Relaxed point defects in In2GeZnN4 (I-4)

Each is one defect in a periodic cell, named by the atoms that it adds and removes. Nearby atoms may have rearranged, and its site needn't be the most stable one. Unless it was free, the lattice is the bulk crystal's, which may come from another functional.

One N vacancy (Ge8In16N31Zn8, charge +3), relaxed in r2SCAN:
63
Lattice="-9.5088 0 0 0 -9.5088 0 -4.7544 -4.7544 9.4257" pbc="T T T"
In -4.764 -9.479 0.016
Ge -2.357 -7.139 0.017
In -9.473 -4.769 0.01
In -4.756 -4.754 0.018
Ge -7.134 -2.369 0.018
Ge -2.387 -2.381 0.015
N -8.152 -8.246 1.11
N -3.401 -8.243 1.124
N -6.11 -6.017 1.122
N -1.347 -6 1.119
N -8.14 -3.509 1.127
N -3.399 -3.498 1.124
N -6.096 -1.258 1.123
N -1.35 -1.264 1.121
Zn -7.123 -9.498 2.312
Zn -2.426 -9.541 2.305
In -9.493 -7.125 2.319
In -4.734 -7.114 2.334
Zn -7.111 -4.756 2.348
In -9.535 -2.447 2.307
In -4.753 -2.382 2.349
Zn -2.379 -4.759 2.353
N -8.381 -10.545 3.551
N -3.635 -10.53 3.594
N -10.647 -8.452 3.563
N -5.889 -8.495 3.593
N -8.411 -5.799 3.608
N -3.639 -5.773 3.593
N -10.621 -3.742 3.611
N -5.868 -3.73 3.589
Ge -9.731 -9.735 4.456
In -6.936 -6.948 4.556
Ge -4.744 -9.505 4.71
In -2.408 -7.122 4.721
Ge -9.508 -4.758 4.737
Ge -4.73 -4.726 4.706
In -7.144 -2.412 4.701
In -2.411 -2.416 4.697
N -10.513 -10.61 5.844
N -5.799 -10.633 5.801
N -3.739 -8.394 5.832
N -10.53 -5.904 5.839
N -8.484 -3.645 5.839
N -3.727 -3.626 5.849
N -5.737 -5.832 5.869
Zn -9.497 -11.913 7.073
Zn -4.747 -11.899 7.083
In -11.902 -9.493 7.073
Zn -4.728 -7.122 7.075
In -11.904 -4.744 7.089
In -7.119 -4.731 7.082
In -6.95 -9.651 7.227
Zn -9.685 -6.897 7.297
N -10.767 -12.903 8.294
N -6.008 -12.902 8.314
N -12.993 -10.86 8.288
N -8.262 -10.871 8.31
N -10.774 -8.168 8.314
N -6.005 -8.133 8.301
N -12.997 -6.114 8.314
N -8.229 -6.093 8.308
Ge -11.881 -11.884 9.418
In -14.258 -4.758 9.424

One N vacancy (Ge8In16N31Zn8, charge +1), loosely relaxed in r2SCAN:
63
Lattice="-9.5088 0 0 0 -9.5088 0 -4.7544 -4.7544 9.4257" pbc="T T T"
In -4.753 -9.477 0.02
In -4.739 -4.764 0.008
Ge -7.132 -2.383 0.01
Ge -2.372 -2.382 0.01
N -8.147 -8.249 1.111
N -3.4 -8.216 1.117
N -6.102 -6.015 1.112
N -1.343 -6.007 1.116
N -8.151 -3.519 1.111
N -3.399 -3.492 1.127
N -6.095 -1.265 1.114
N -1.346 -1.263 1.125
Zn -7.117 -9.507 2.335
Zn -2.393 -9.511 2.331
In -9.491 -7.123 2.336
In -9.514 -2.416 2.333
In -4.769 -7.124 2.369
Zn -7.126 -4.78 2.365
Zn -2.374 -4.76 2.354
In -4.752 -2.381 2.357
N -8.37 -10.564 3.559
N -3.629 -10.531 3.594
N -10.602 -8.483 3.594
N -5.88 -8.49 3.599
N -8.376 -5.83 3.637
N -3.63 -5.784 3.594
N -10.611 -3.749 3.603
N -5.869 -3.736 3.587
Ge -9.53 -9.591 4.632
Ge -4.752 -9.511 4.715
In -2.381 -7.139 4.712
Ge -9.49 -4.768 4.726
Ge -4.759 -4.768 4.704
In -7.117 -2.395 4.721
In -2.381 -2.398 4.703
In -7.148 -7.194 4.781
N -10.509 -10.62 5.836
N -5.804 -10.599 5.837
N -3.724 -8.394 5.832
N -10.521 -5.894 5.846
N -5.778 -5.881 5.842
N -8.477 -3.645 5.838
N -3.742 -3.642 5.833
In -7.207 -9.407 6.969
Zn -9.492 -11.895 7.073
Zn -4.772 -11.871 7.066
In -11.885 -9.507 7.064
Zn -4.746 -7.134 7.073
In -11.902 -4.747 7.074
In -7.109 -4.741 7.07
Zn -9.6 -6.969 7.228
N -10.767 -12.908 8.293
N -6.009 -12.905 8.307
N -12.993 -10.861 8.286
N -8.231 -10.82 8.259
N -10.756 -8.166 8.301
N -6.04 -8.153 8.285
N -12.997 -6.115 8.309
N -8.229 -6.08 8.322
Ge -11.882 -11.881 9.416
Ge -7.121 -11.857 9.402
In -4.768 -9.515 9.383
In -14.26 -4.753 9.423

One N vacancy (Ge8In16N31Zn8, charge -1), loosely relaxed in r2SCAN:
63
Lattice="-9.5088 0 0 0 -9.5088 0 -4.7544 -4.7544 9.4257" pbc="T T T"
In -9.506 -9.512 0.014
Ge -7.124 -2.386 0.01
Ge -2.357 -2.387 0.019
N -8.139 -8.243 1.109
N -3.437 -8.207 1.091
N -6.1 -6.013 1.113
N -1.344 -6.011 1.111
N -8.116 -3.513 1.14
N -3.404 -3.495 1.129
N -6.092 -1.258 1.108
N -1.358 -1.257 1.137
Zn -7.13 -9.515 2.348
Zn -2.437 -9.508 2.306
In -9.5 -7.131 2.348
In -9.514 -2.408 2.342
In -4.786 -7.135 2.384
Zn -7.123 -4.797 2.395
Zn -2.377 -4.769 2.351
In -4.766 -2.388 2.358
N -8.408 -10.553 3.547
N -10.705 -8.471 3.491
N -3.651 -10.543 3.592
N -5.888 -8.5 3.612
N -3.647 -5.775 3.59
N -10.609 -3.77 3.599
N -5.88 -3.726 3.606
N -8.356 -5.864 3.659
Ge -9.512 -9.425 4.616
In -7.147 -11.866 4.719
Ge -4.762 -9.521 4.726
In -2.388 -7.146 4.687
Ge -9.482 -4.786 4.72
Ge -4.77 -4.765 4.713
In -11.872 -2.382 4.693
In -7.22 -7.312 4.883
N -10.5 -10.59 5.778
N -3.729 -8.396 5.835
N -10.514 -5.916 5.842
N -5.781 -5.89 5.835
N -8.48 -3.654 5.837
N -3.729 -3.643 5.829
N -5.8 -10.611 5.859
Zn -9.492 -11.859 7.039
In -11.867 -9.516 7.036
In -7.157 -9.335 7.014
Zn -4.762 -11.877 7.068
Zn -4.746 -7.135 7.079
In -11.889 -4.754 7.062
In -7.105 -4.75 7.064
Zn -9.554 -7.025 7.192
N -8.212 -10.812 8.239
N -10.76 -12.896 8.271
N -6.005 -12.911 8.31
N -12.98 -10.86 8.284
N -10.757 -8.17 8.295
N -12.985 -6.108 8.312
N -8.223 -6.09 8.326
N -5.957 -8.14 8.367
In -9.515 -14.234 9.423
Ge -11.872 -11.884 9.41
Ge -7.13 -11.858 9.397
In -14.236 -9.521 9.423
In -9.485 -9.525 9.417

One N vacancy (Ge8In16N31Zn8, charge +2, atomic moments summing to 0.6 μB), loosely relaxed in r2SCAN:
63
Lattice="-9.5088 0 0 0 -9.5088 0 -4.7544 -4.7544 9.4257" pbc="T T T"
In -9.503 -9.508 0.001
In -4.758 -9.474 0.018
In -4.746 -4.761 0.013
Ge -7.131 -2.378 0.015
Ge -2.379 -2.379 0.015
N -8.148 -8.246 1.112
N -3.404 -8.219 1.119
N -6.107 -6.014 1.116
N -1.343 -6.001 1.119
N -8.148 -3.519 1.117
N -3.398 -3.495 1.126
N -6.092 -1.262 1.117
N -1.348 -1.26 1.126
Zn -7.116 -9.503 2.321
Zn -2.414 -9.519 2.314
In -9.489 -7.12 2.328
In -9.525 -2.433 2.319
In -4.762 -7.116 2.36
Zn -7.122 -4.778 2.364
Zn -2.377 -4.76 2.353
In -4.753 -2.384 2.352
N -8.372 -10.559 3.549
N -3.627 -10.532 3.592
N -10.624 -8.467 3.575
N -5.881 -8.498 3.595
N -8.388 -5.822 3.634
N -3.634 -5.779 3.593
N -10.614 -3.746 3.607
N -5.87 -3.735 3.585
Ge -9.621 -9.658 4.546
Ge -4.744 -9.512 4.712
In -7.068 -7.116 4.717
In -2.394 -7.13 4.715
Ge -9.497 -4.763 4.732
Ge -4.75 -4.754 4.703
In -7.128 -2.406 4.71
In -2.395 -2.411 4.7
N -10.511 -10.618 5.838
N -5.799 -10.617 5.821
N -3.729 -8.396 5.831
N -10.526 -5.898 5.843
N -8.48 -3.645 5.839
N -3.739 -3.636 5.839
N -5.759 -5.86 5.854
Zn -9.49 -11.902 7.074
Zn -4.761 -11.884 7.077
In -11.891 -9.501 7.069
In -7.108 -9.49 7.062
Zn -4.735 -7.127 7.073
In -11.903 -4.745 7.082
In -7.111 -4.735 7.076
Zn -9.637 -6.935 7.26
N -10.767 -12.904 8.292
N -6.007 -12.903 8.313
N -12.992 -10.86 8.286
N -8.24 -10.836 8.276
N -10.763 -8.167 8.308
N -6.022 -8.138 8.294
N -12.995 -6.115 8.314
N -8.227 -6.083 8.318
Ge -11.881 -11.881 9.417
Ge -7.116 -11.865 9.417
In -4.751 -9.52 9.398

One Zn vacancy (Ge8In16N32Zn7, charge -2), relaxed in r2SCAN:
63
Lattice="-9.5088 0 0 0 -9.5088 0 -4.7544 -4.7544 9.4257" pbc="T T T"
Ge -7.146 -2.404 0.007
Ge -2.363 -2.349 0.005
N -8.156 -8.239 1.117
N -3.415 -8.248 1.118
N -6.095 -6.011 1.115
N -1.354 -6.021 1.117
N -8.187 -3.505 1.144
N -3.383 -3.486 1.132
N -6.125 -1.266 1.132
N -1.323 -1.245 1.141
In -4.754 -2.377 2.347
Zn -7.129 -9.507 2.358
Zn -2.38 -9.507 2.351
In -9.509 -7.13 2.362
In -4.756 -7.13 2.353
Zn -7.128 -4.756 2.35
Zn -2.381 -4.758 2.36
In -9.511 -2.376 2.355
N -8.381 -10.562 3.568
N -3.648 -10.534 3.593
N -10.617 -8.503 3.577
N -5.87 -8.472 3.591
N -8.401 -5.758 3.576
N -3.64 -5.791 3.593
N -10.638 -3.701 3.569
N -5.863 -3.729 3.593
In -7.119 -11.876 4.722
Ge -9.48 -9.521 4.707
Ge -4.756 -9.495 4.716
In -11.83 -7.127 4.739
In -7.187 -7.135 4.738
Ge -4.752 -4.767 4.717
Ge -9.535 -4.742 4.707
In -2.39 -2.385 4.722
N -10.539 -10.637 5.821
N -5.773 -10.61 5.847
N -8.461 -8.441 5.772
N -3.718 -8.386 5.826
N -5.791 -5.875 5.828
N -10.561 -5.817 5.774
N -3.737 -3.651 5.846
N -8.479 -3.624 5.82
Zn -9.509 -11.886 7.069
Zn -4.754 -11.886 7.068
In -11.84 -9.468 7.072
In -7.173 -9.46 7.06
Zn -4.754 -7.132 7.067
In -11.848 -4.802 7.062
In -7.177 -4.792 7.071
N -10.767 -12.923 8.308
N -6.031 -12.901 8.29
N -12.989 -10.866 8.289
N -8.253 -10.846 8.307
N -6.005 -8.161 8.316
N -13.016 -6.1 8.317
N -10.829 -8.177 8.36
N -8.192 -6.081 8.359
In -4.763 -14.248 9.41
Ge -11.872 -11.882 9.42
Ge -7.146 -11.887 9.42
In -4.746 -9.52 9.411
In -9.514 -9.447 9.386
In -9.504 -4.811 9.389

One Zn vacancy (Ge8In16N32Zn7, charge -1, atomic moments summing to 0.7 μB), loosely relaxed in r2SCAN:
63
Lattice="-9.5088 0 0 0 -9.5088 0 -4.7544 -4.7544 9.4257" pbc="T T T"
Ge -7.156 -2.357 0.026
Ge -2.358 -2.382 0.022
N -8.157 -8.235 1.11
N -3.407 -8.244 1.124
N -6.099 -6.008 1.117
N -1.351 -6.023 1.111
N -8.173 -3.508 1.121
N -3.39 -3.493 1.14
N -6.116 -1.255 1.14
N -1.331 -1.246 1.123
Zn -7.133 -9.496 2.364
Zn -2.375 -9.508 2.354
In -9.509 -7.131 2.363
In -4.755 -7.129 2.366
Zn -7.131 -4.756 2.356
Zn -2.378 -4.767 2.364
In -9.51 -2.378 2.352
In -4.754 -2.376 2.361
N -8.387 -10.56 3.559
N -3.641 -10.532 3.593
N -10.618 -8.502 3.574
N -5.869 -8.472 3.592
N -8.399 -5.761 3.573
N -3.642 -5.786 3.594
N -10.631 -3.709 3.56
N -5.869 -3.728 3.593
In -7.124 -11.871 4.716
Ge -9.479 -9.516 4.702
Ge -4.754 -9.498 4.714
In -11.828 -7.12 4.73
In -7.192 -7.143 4.736
Ge -9.534 -4.75 4.705
Ge -4.756 -4.764 4.717
In -2.385 -2.392 4.71
N -10.534 -10.64 5.812
N -5.769 -10.613 5.844
N -8.478 -8.433 5.787
N -3.717 -8.38 5.823
N -5.796 -5.878 5.828
N -10.554 -5.825 5.784
N -8.483 -3.625 5.815
N -3.74 -3.644 5.842
In -11.843 -9.481 7.031
In -7.175 -9.47 7.043
In -11.846 -4.786 7.045
In -7.182 -4.789 7.046
Zn -9.507 -11.887 7.061
Zn -4.754 -11.885 7.062
Zn -4.756 -7.132 7.061
N -10.775 -12.908 8.301
N -6.03 -12.919 8.285
N -8.242 -10.862 8.299
N -12.987 -10.844 8.284
N -6.017 -8.159 8.304
N -13.005 -6.099 8.302
N -10.842 -8.23 8.421
N -8.194 -6.043 8.414
In -4.753 -14.252 9.408
Ge -11.876 -11.877 9.418
Ge -7.138 -11.892 9.419
In -9.473 -9.503 9.424
In -4.76 -9.516 9.407
In -9.531 -4.758 9.424

One Ge vacancy (Ge7In16N32Zn8, charge -4), loosely relaxed in r2SCAN:
63
Lattice="-9.5088 0 0 0 -9.5088 0 -4.7544 -4.7544 9.4257" pbc="T T T"
In -9.508 -9.511 0.047
In -4.755 -9.506 0.002
Ge -7.143 -7.126 0.006
Ge -2.368 -2.384 0.004
N -8.144 -8.238 1.132
N -3.436 -8.224 1.082
N -6.092 -6.006 1.111
N -1.342 -6.01 1.101
N -8.167 -3.503 1.096
N -3.415 -3.506 1.112
N -6.069 -1.29 1.072
N -1.361 -1.277 1.129
Zn -7.148 -4.747 2.35
Zn -7.103 -9.538 2.352
Zn -2.402 -9.493 2.351
In -9.546 -7.204 2.42
In -4.724 -7.106 2.368
Zn -2.363 -4.767 2.352
In -4.784 -2.404 2.364
In -9.468 -2.308 2.421
N -8.266 -10.561 3.488
N -10.756 -8.454 3.488
N -3.677 -10.558 3.574
N -5.831 -8.463 3.574
N -8.399 -5.774 3.569
N -3.627 -5.763 3.604
N -5.878 -3.753 3.596
N -10.622 -3.737 3.567
In -11.84 -11.84 4.726
In -7.187 -11.833 4.68
Ge -4.753 -9.51 4.716
In -11.829 -7.188 4.689
In -7.176 -7.178 4.725
Ge -9.509 -4.754 4.704
Ge -4.755 -4.756 4.71
N -5.779 -10.621 5.848
N -5.757 -5.88 5.824
N -10.559 -5.83 5.845
N -8.461 -3.673 5.842
N -3.757 -3.628 5.82
N -10.584 -10.784 5.94
N -3.734 -8.397 5.851
N -8.446 -8.228 5.934
In -11.817 -9.555 6.997
In -7.214 -9.467 6.989
Zn -9.528 -11.92 7.072
Zn -4.749 -11.87 7.068
Zn -9.486 -7.091 7.075
Zn -4.764 -7.149 7.069
In -7.108 -4.783 7.054
In -11.913 -4.722 7.054
N -10.796 -12.949 8.349
N -6.007 -12.926 8.31
N -13.012 -10.853 8.325
N -8.234 -10.872 8.291
N -6.017 -8.166 8.319
N -10.785 -8.148 8.287
N -13.011 -6.094 8.308
N -8.224 -6.062 8.352
Ge -7.123 -11.877 9.418
In -9.509 -9.509 9.369
In -4.76 -9.508 9.419
Ge -11.893 -7.146 9.415

One Ge vacancy (Ge7In16N32Zn8, charge -3, atomic moments summing to 0.7 μB), loosely relaxed in r2SCAN:
63
Lattice="-9.5088 0 0 0 -9.5088 0 -4.7544 -4.7544 9.4257" pbc="T T T"
In -9.508 -9.512 0.034
Ge -7.143 -7.127 0.002
In -9.51 -4.75 0.015
Ge -2.375 -2.394 -0.001
N -8.149 -8.239 1.126
N -3.428 -8.248 1.074
N -6.096 -6.008 1.112
N -1.353 -6.007 1.101
N -8.173 -3.49 1.11
N -3.419 -3.509 1.108
N -6.07 -1.288 1.069
N -1.365 -1.279 1.117
Zn -7.114 -9.538 2.342
In -4.713 -7.115 2.345
Zn -7.145 -4.743 2.348
Zn -2.381 -9.498 2.362
In -9.55 -7.198 2.4
Zn -2.368 -4.762 2.356
In -4.783 -2.402 2.361
In -9.475 -2.292 2.428
N -8.252 -10.55 3.499
N -10.756 -8.436 3.491
N -3.674 -10.555 3.574
N -5.832 -8.467 3.565
N -8.403 -5.778 3.568
N -3.636 -5.765 3.596
N -5.879 -3.754 3.595
N -10.619 -3.733 3.571
In -11.831 -11.826 4.719
In -7.181 -11.85 4.674
Ge -4.752 -9.51 4.71
In -11.851 -7.179 4.683
In -7.138 -7.148 4.66
Ge -9.512 -4.755 4.706
Ge -4.754 -4.755 4.702
N -5.771 -10.637 5.834
N -3.747 -8.39 5.844
N -5.773 -5.885 5.814
N -10.561 -5.841 5.839
N -8.467 -3.667 5.838
N -3.749 -3.629 5.809
N -10.607 -10.778 5.988
N -8.325 -8.149 6.061
In -11.863 -9.544 7.017
In -7.137 -9.54 7.046
In -7.112 -4.776 7.05
Zn -9.521 -11.917 7.067
Zn -4.739 -11.884 7.064
Zn -9.561 -7.081 7.098
Zn -4.762 -7.14 7.066
In -11.913 -4.718 7.051
N -10.793 -12.945 8.34
N -6.01 -12.926 8.301
N -13.028 -10.857 8.332
N -8.239 -10.882 8.295
N -10.8 -8.155 8.29
N -6.016 -8.169 8.309
N -13.012 -6.096 8.3
N -8.233 -6.094 8.315
Ge -7.121 -11.888 9.424
In -9.518 -9.513 9.376
Ge -11.901 -7.14 9.421
In -9.512 -4.76 9.413

One In vacancy (Ge8In15N32Zn8, charge -3), loosely relaxed in r2SCAN:
63
Lattice="-9.5088 0 0 0 -9.5088 0 -4.7544 -4.7544 9.4257" pbc="T T T"
Ge -7.129 -7.137 0.032
In -9.507 -4.758 0.008
Ge -2.376 -2.374 0.034
N -3.426 -8.226 1.108
N -6.082 -5.974 1.126
N -1.368 -6.016 1.119
N -8.14 -3.498 1.121
N -3.425 -3.534 1.128
N -6.083 -1.286 1.105
N -1.455 -1.284 1.149
N -8.051 -8.22 1.152
In -9.504 -7.241 2.237
In -9.512 -2.269 2.236
Zn -7.137 -9.506 2.3
Zn -2.369 -9.513 2.304
In -4.76 -7.12 2.348
In -4.749 -2.39 2.349
Zn -7.157 -4.766 2.361
Zn -2.349 -4.748 2.36
N -8.376 -10.537 3.589
N -3.649 -10.541 3.593
N -10.637 -8.482 3.591
N -5.857 -8.479 3.592
N -8.439 -5.81 3.566
N -3.634 -5.776 3.599
N -10.58 -3.7 3.565
N -5.873 -3.736 3.599
Ge -9.506 -9.512 4.69
Ge -4.752 -9.51 4.708
In -11.873 -7.117 4.729
In -7.147 -7.122 4.681
Ge -9.509 -4.755 4.707
Ge -4.752 -4.757 4.726
In -11.868 -2.39 4.682
In -7.141 -2.395 4.728
N -10.525 -10.633 5.818
N -5.784 -10.617 5.824
N -8.487 -8.39 5.816
N -3.721 -8.405 5.823
N -5.78 -5.89 5.824
N -10.563 -5.826 5.849
N -8.449 -3.686 5.847
N -3.724 -3.624 5.824
Zn -9.494 -11.917 7.052
Zn -4.757 -11.899 7.114
In -11.87 -9.506 7.067
In -7.144 -9.52 7.066
Zn -9.52 -7.109 7.054
Zn -4.751 -7.131 7.113
In -11.993 -4.76 7.179
In -7.023 -4.757 7.175
N -10.766 -12.894 8.294
N -6.047 -12.811 8.257
N -12.976 -10.841 8.307
N -8.286 -10.842 8.289
N -10.732 -8.181 8.289
N -6.043 -8.184 8.31
N -12.976 -6.212 8.26
N -8.249 -6.127 8.293
Ge -7.124 -11.892 9.382
In -9.507 -9.509 9.417
Ge -11.892 -7.132 9.381
In -9.507 -4.757 9.402

One In vacancy (Ge8In15N32Zn8, charge -2, atomic moments summing to 0.7 μB), loosely relaxed in r2SCAN:
63
Lattice="-9.5088 0 0 0 -9.5088 0 -4.7544 -4.7544 9.4257" pbc="T T T"
Ge -7.123 -7.134 0.017
In -9.508 -4.76 0.007
Ge -2.383 -2.382 0.015
N -8.053 -8.226 1.141
N -3.424 -8.226 1.113
N -6.09 -5.98 1.121
N -1.367 -6.013 1.123
N -8.148 -3.502 1.132
N -3.424 -3.523 1.124
N -6.082 -1.28 1.116
N -1.453 -1.295 1.15
In -9.505 -7.237 2.243
Zn -7.138 -9.505 2.309
Zn -2.363 -9.504 2.305
In -9.512 -2.285 2.263
In -4.764 -7.119 2.351
Zn -7.156 -4.772 2.368
Zn -2.357 -4.747 2.359
In -4.745 -2.387 2.36
N -8.377 -10.535 3.589
N -3.635 -10.531 3.59
N -10.633 -8.484 3.587
N -5.86 -8.478 3.592
N -8.441 -5.816 3.566
N -3.636 -5.775 3.596
N -10.591 -3.704 3.568
N -5.872 -3.738 3.597
Ge -9.504 -9.51 4.693
Ge -4.752 -9.506 4.709
In -11.871 -7.119 4.714
In -7.148 -7.123 4.685
Ge -9.511 -4.756 4.706
Ge -4.753 -4.758 4.724
In -11.869 -2.387 4.691
In -7.14 -2.393 4.722
N -10.523 -10.63 5.82
N -5.778 -10.622 5.823
N -8.488 -8.389 5.82
N -3.719 -8.397 5.827
N -5.78 -5.889 5.828
N -8.451 -3.682 5.842
N -3.728 -3.625 5.827
N -10.564 -5.833 5.851
Zn -9.492 -11.914 7.048
Zn -4.754 -11.897 7.111
In -11.871 -9.511 7.062
In -7.14 -9.518 7.059
Zn -9.515 -7.112 7.053
Zn -4.761 -7.135 7.102
In -7.041 -4.759 7.158
In -11.971 -4.742 7.155
N -12.943 -6.238 8.243
N -10.761 -12.898 8.292
N -6.064 -12.802 8.253
N -12.979 -10.842 8.305
N -8.28 -10.841 8.288
N -10.747 -8.168 8.289
N -6.037 -8.182 8.306
N -8.253 -6.122 8.293
Ge -7.135 -11.881 9.4
In -9.509 -9.509 9.418
Ge -11.876 -7.148 9.424
In -9.505 -4.755 9.408

One interstitial N atom (Ge8In16N33Zn8, charge +1, atomic moments summing to 1.5 μB), loosely relaxed in r2SCAN:
65
Lattice="-9.5088 0 0 0 -9.5088 0 -4.7544 -4.7544 9.4257" pbc="T T T"
In -4.763 -4.738 0.01
N -3.392 -8.301 1.046
N -1.283 -6.016 1.031
N -8.169 -8.247 1.098
N -6.171 -6.001 1.068
N -8.155 -3.481 1.112
N -3.409 -3.418 1.056
N -6.116 -1.258 1.12
N -1.354 -1.235 1.088
In -4.922 -7.337 2.126
Zn -2.152 -4.579 2.084
Zn -7.159 -9.51 2.337
Zn -2.383 -9.506 2.335
In -9.507 -7.119 2.332
Zn -7.143 -4.754 2.349
In -9.51 -2.347 2.32
In -4.752 -2.368 2.351
N -3.637 -5.701 2.754
N -8.409 -10.518 3.559
N -3.654 -10.51 3.58
N -10.621 -8.482 3.561
N -5.892 -8.461 3.603
N -8.41 -5.763 3.579
N -10.647 -3.709 3.562
N -5.884 -3.715 3.603
N -3.72 -5.843 4.054
In -2.394 -11.866 4.691
In -7.17 -11.845 4.692
Ge -9.503 -9.508 4.692
Ge -4.765 -9.498 4.712
In -7.148 -7.098 4.714
Ge -9.525 -4.736 4.687
In -11.773 -7.26 4.857
Ge -4.913 -4.617 4.911
N -10.542 -10.614 5.805
N -5.818 -10.597 5.813
N -8.499 -8.379 5.81
N -10.526 -5.842 5.84
N -8.524 -3.597 5.797
N -3.747 -8.409 5.864
N -5.862 -5.838 5.918
N -3.748 -3.563 5.883
Zn -9.532 -11.861 7.062
Zn -4.808 -11.823 7.074
In -11.87 -9.53 7.076
In -7.159 -9.488 7.065
Zn -9.508 -7.142 7.064
Zn -4.765 -7.118 7.069
In -11.899 -4.737 7.057
In -7.224 -4.69 7.088
N -10.785 -12.899 8.29
N -6.034 -12.893 8.276
N -13.022 -10.854 8.262
N -8.269 -10.843 8.304
N -10.779 -8.148 8.293
N -6.029 -8.138 8.281
N -13.003 -6.096 8.285
N -8.269 -6.1 8.261
Ge -11.936 -11.882 9.379
Ge -7.135 -11.872 9.396
In -4.719 -9.47 9.356
Ge -11.892 -7.121 9.413
Ge -7.131 -7.081 9.375
In -9.541 -4.799 9.362
In -4.767 -4.736 9.385

One interstitial N atom (Ge8In16N33Zn8, charge +3), loosely relaxed in r2SCAN:
65
Lattice="-9.5088 0 0 0 -9.5088 0 -4.7544 -4.7544 9.4257" pbc="T T T"
In -4.784 -9.468 0.046
Ge -2.356 -7.164 0.016
Ge -7.135 -7.136 0.01
In -9.469 -4.778 0.046
Ge -7.154 -2.37 0.017
Ge -2.389 -2.399 0.019
In -9.512 -0.014 0.01
N -8.157 -8.26 1.122
N -3.388 -8.264 1.119
N -6.105 -6.018 1.122
N -1.356 -6.024 1.127
N -8.143 -3.508 1.124
N -3.409 -3.516 1.12
N -6.116 -1.264 1.121
N -1.362 -1.277 1.12
Zn -2.436 -9.557 2.299
Zn -7.133 -9.504 2.33
In -9.508 -7.154 2.332
In -4.689 -7.11 2.305
Zn -7.102 -4.724 2.302
In -9.545 -2.46 2.298
In -4.768 -2.391 2.336
Zn -2.378 -4.767 2.352
N -8.405 -10.587 3.54
N -3.653 -10.542 3.577
N -10.659 -8.495 3.571
N -5.865 -8.485 3.558
N -8.421 -5.776 3.569
N -3.628 -5.778 3.6
N -10.627 -3.753 3.604
N -5.864 -3.75 3.587
In -6.825 -6.83 4.418
Ge -9.765 -9.795 4.45
Ge -4.746 -9.504 4.692
In -2.412 -7.143 4.73
Ge -9.51 -4.754 4.731
Ge -4.708 -4.721 4.715
In -7.147 -2.428 4.696
In -2.427 -2.424 4.674
N -10.568 -10.67 5.831
N -5.778 -10.663 5.782
N -3.75 -8.405 5.833
N -10.565 -5.876 5.843
N -8.485 -3.657 5.841
N -3.717 -3.618 5.844
N -8.47 -8.738 5.854
N -8.414 -7.594 5.947
N -5.719 -5.818 5.863
Zn -9.506 -11.925 7.073
Zn -4.729 -11.926 7.088
In -11.923 -9.518 7.071
Zn -4.746 -7.134 7.075
In -7.128 -4.754 7.082
In -11.927 -4.725 7.105
In -6.854 -9.74 7.283
Zn -9.771 -6.831 7.379
N -10.776 -12.901 8.309
N -6.007 -12.917 8.304
N -13.007 -10.873 8.306
N -8.256 -10.898 8.315
N -10.8 -8.169 8.314
N -5.997 -8.15 8.323
N -13.01 -6.113 8.309
N -8.25 -6.079 8.348
In -9.509 -9.515 9.422

One interstitial N atom (Ge8In16N33Zn8, charge -1), loosely relaxed in r2SCAN:
65
Lattice="-9.5088 0 0 0 -9.5088 0 -4.7544 -4.7544 9.4257" pbc="T T T"
In -9.524 -9.501 0.041
In -4.824 -9.455 0.023
Ge -7.137 -7.113 0.022
Ge -2.385 -7.132 0.004
In -0.001 -4.792 0.003
N -8.157 -8.234 1.141
N -3.48 -8.202 1.086
N -6.09 -6.007 1.132
N -1.338 -6.046 1.132
N -8.141 -3.525 1.088
N -3.402 -3.524 1.112
N -6.136 -1.267 1.114
N -1.344 -1.31 1.112
Zn -2.557 -9.606 2.185
Zn -7.124 -4.748 2.345
In -9.517 -2.465 2.306
In -4.792 -2.419 2.313
Zn -7.147 -9.512 2.369
In -4.726 -7.098 2.405
Zn -2.377 -4.804 2.357
In -9.515 -7.183 2.452
N -10.834 -8.647 3.296
N -8.398 -10.631 3.524
N -3.714 -10.571 3.554
N -5.889 -8.471 3.596
N -8.399 -5.712 3.57
N -5.851 -3.761 3.59
N -10.641 -3.745 3.581
N -3.569 -5.817 3.659
Ge -9.72 -9.663 4.45
Ge -4.757 -9.503 4.702
In -11.679 -7.232 4.746
In -7.089 -7.042 4.696
Ge -4.71 -4.762 4.724
Ge -9.512 -4.732 4.733
In -7.117 -2.398 4.707
In -2.441 -2.419 4.656
N -9.19 -8.1 5.127
N -10.582 -10.717 5.769
N -5.786 -10.62 5.823
N -3.697 -8.404 5.813
N -8.455 -3.636 5.845
N -3.759 -3.6 5.84
N -10.55 -5.766 5.904
N -5.725 -5.83 5.862
N -8.222 -7.965 6.229
Zn -9.511 -11.9 7.047
In -11.846 -9.525 7.033
Zn -4.769 -11.865 7.082
In -7.108 -9.5 7.082
Zn -4.736 -7.146 7.056
In -7.117 -4.769 7.088
In -11.94 -4.704 7.08
Zn -9.537 -6.924 7.26
N -10.801 -12.877 8.302
N -6.01 -12.905 8.321
N -8.247 -10.869 8.285
N -12.984 -10.848 8.298
N -5.977 -8.165 8.329
N -10.778 -8.145 8.296
N -13.019 -6.088 8.313
N -8.218 -5.989 8.446
In -9.507 -9.518 9.393
Ge -7.121 -7.154 9.422
Ge -11.908 -7.135 9.41
